Relaxed point defects in BeAl6Se4As4 (F-43m)

Each is one defect in a periodic cell, named by the atoms that it adds and removes. Nearby atoms may have rearranged, and its site needn't be the most stable one. Unless it was free, the lattice is the bulk crystal's, which may come from another functional.

Be in place of one Al atom (Al23As16Be5Se16, charge -1), relaxed in r2SCAN+rVV10:
60
Lattice="0 11.0571 0 -11.0571 0 0 0 0 11.0571" pbc="T T T"
Al -8.331 2.736 0.03
Be -0.023 5.5 0.031
Al -8.297 8.29 0.03
Al -2.719 2.781 0.067
As -4.22 1.302 1.307
Se -6.863 4.196 1.335
As -9.756 6.823 1.314
Se -4.18 6.852 1.346
Se -1.325 9.727 1.328
As -6.837 9.767 1.304
Se -9.782 1.406 1.416
As -1.213 4.141 1.389
Al -8.326 0.024 2.743
Al -2.719 5.463 2.749
Al -2.717 0.069 2.781
Be -11.03 2.774 2.756
Al -5.509 2.762 2.767
Al -8.332 5.502 2.793
Al -11.038 8.292 2.766
Al -5.544 8.296 2.764
As -1.212 1.4 4.128
Se -9.781 4.115 4.123
Se -6.863 1.332 4.198
As -4.221 4.223 4.227
As -6.845 6.825 4.219
Se -1.332 6.864 4.198
Se -4.176 9.736 4.183
As -9.753 9.755 4.223
Be -0.015 0.048 5.483
Al -2.717 2.748 5.458
Al -8.326 2.787 5.506
Be -5.523 5.536 5.521
Al -8.296 8.293 5.504
Al -2.761 8.3 5.541
As -9.752 1.306 6.833
As -6.837 4.226 6.82
As -4.222 6.835 6.838
As -1.294 9.772 6.815
Se -4.174 1.348 6.852
Se -1.328 4.201 6.86
Se -9.723 6.863 6.864
Se -6.858 9.726 6.859
Al -8.296 0.023 8.294
Al -11.037 2.764 8.295
Al -5.545 2.765 8.29
Al -8.298 5.499 8.298
Al -2.764 5.539 8.297
Al -5.511 8.292 8.296
Al -0.027 8.294 8.292
Al -2.762 11.045 8.288
Se -1.334 1.333 9.721
Se -4.179 4.183 9.732
Se -6.864 6.862 9.724
Se -9.725 9.722 9.725
As -6.847 1.31 9.762
As -9.755 4.215 9.766
As -1.31 6.825 9.764
As -4.222 9.748 9.754
Be -5.523 0.008 11.051
Al -2.764 8.29 11.051

Be in place of one Al atom (Al23As16Be5Se16, charge +1), relaxed in r2SCAN+rVV10:
60
Lattice="0 11.0571 0 -11.0571 0 0 0 0 11.0571" pbc="T T T"
Al -8.31 8.278 0.018
Al -2.773 8.297 0.001
Al -2.816 2.655 0.056
As -4.367 1.251 1.261
Se -6.823 4.229 1.3
As -6.848 9.721 1.299
Se -1.305 9.737 1.302
Se -9.682 1.38 1.358
As -9.756 6.821 1.356
Se -4.155 6.84 1.361
As -1.438 3.74 1.789
Al -2.778 0.077 2.641
Al -8.27 0.012 2.744
Be -10.591 2.795 2.734
Al -5.551 2.764 2.764
Al -8.249 5.533 2.779
Al -5.511 8.316 2.771
Al -0.033 8.282 2.77
Al -2.817 5.473 2.872
As -1.395 1.894 3.634
Se -9.682 4.171 4.148
Se -6.846 1.309 4.219
Se -1.333 6.844 4.22
As -6.835 6.879 4.225
As -9.765 9.758 4.179
Se -4.121 9.779 4.174
As -4.367 4.267 4.278
Al -8.269 2.784 5.516
Al -2.778 2.887 5.451
Al -8.308 8.302 5.512
Al -2.775 8.282 5.538
Be -5.601 5.582 5.578
Be -10.811 10.806 5.779
As -9.765 1.349 6.827
Se -4.122 1.355 6.807
Se -1.305 4.226 6.849
Se -6.871 9.74 6.845
As -6.847 4.229 6.864
As -4.238 6.839 6.852
Se -9.735 6.855 6.858
As -1.325 9.726 6.86
Al -8.308 0.016 8.283
Al -5.511 2.757 8.269
Al -0.032 2.758 8.304
Al -8.31 5.51 8.307
Al -2.773 5.528 8.289
Al -5.542 8.289 8.297
Al -0.002 8.266 8.319
Al -2.776 11.047 8.303
As -6.836 1.303 9.707
Se -1.333 1.308 9.741
Se -4.155 4.167 9.746
Se -6.874 6.847 9.739
Se -9.735 9.728 9.73
As -4.238 9.733 9.746
As -9.755 4.173 9.764
As -1.332 6.805 9.78
Be -10.863 5.673 10.912
Be -5.602 11.007 11.003
Al -8.25 2.749 11.053

Be in place of one Al atom (Al23As16Be5Se16, atomic moments summing to 0.6 μB), relaxed in r2SCAN+rVV10:
60
Lattice="0 11.0571 0 -11.0571 0 0 0 0 11.0571" pbc="T T T"
Al -8.334 2.732 0.038
Be -0.043 5.472 0.02
Al -8.291 8.293 0.026
Al -2.766 8.288 0.005
Al -2.713 2.782 0.063
As -4.209 1.309 1.319
Se -6.857 4.198 1.332
As -9.748 6.827 1.316
Se -4.184 6.85 1.344
Se -1.311 9.731 1.329
As -6.836 9.765 1.316
Se -9.784 1.401 1.416
As -1.213 4.142 1.402
Al -8.324 0.029 2.744
Al -2.715 0.03 2.789
Be -11.013 2.77 2.757
Al -5.522 2.761 2.772
Al -8.327 5.485 2.79
Al -2.721 5.476 2.752
Al -11.051 8.28 2.772
Al -5.534 8.294 2.767
As -1.209 1.425 4.131
Se -9.784 4.125 4.127
Se -6.86 1.327 4.205
As -4.217 4.225 4.227
As -6.844 6.831 4.222
Se -1.325 6.857 4.214
Se -4.183 9.74 4.2
As -9.744 9.751 4.225
Al -8.321 2.793 5.494
Al -2.726 2.754 5.479
Be -5.536 5.511 5.515
Al -8.297 8.283 5.519
Al -2.76 8.296 5.54
Be -0.037 11.056 5.465
As -9.752 1.324 6.833
As -6.839 4.225 6.827
As -4.224 6.84 6.844
As -1.294 9.766 6.825
Se -4.176 1.342 6.856
Se -1.324 4.215 6.863
Se -9.73 6.857 6.864
Se -6.849 9.731 6.857
Al -5.536 2.766 8.291
Al -0.002 2.768 8.301
Al -8.295 5.509 8.298
Al -2.769 5.528 8.304
Al -5.523 8.287 8.303
Al -0.016 8.291 8.296
Al -2.76 11.049 8.29
Al -8.3 11.051 8.292
Se -1.329 1.327 9.731
Se -4.181 4.186 9.744
Se -6.86 6.857 9.737
Se -9.73 9.727 9.736
As -6.845 1.315 9.763
As -9.747 4.217 9.767
As -1.307 6.831 9.773
As -4.216 9.749 9.757
Be -5.539 11.032 11.044
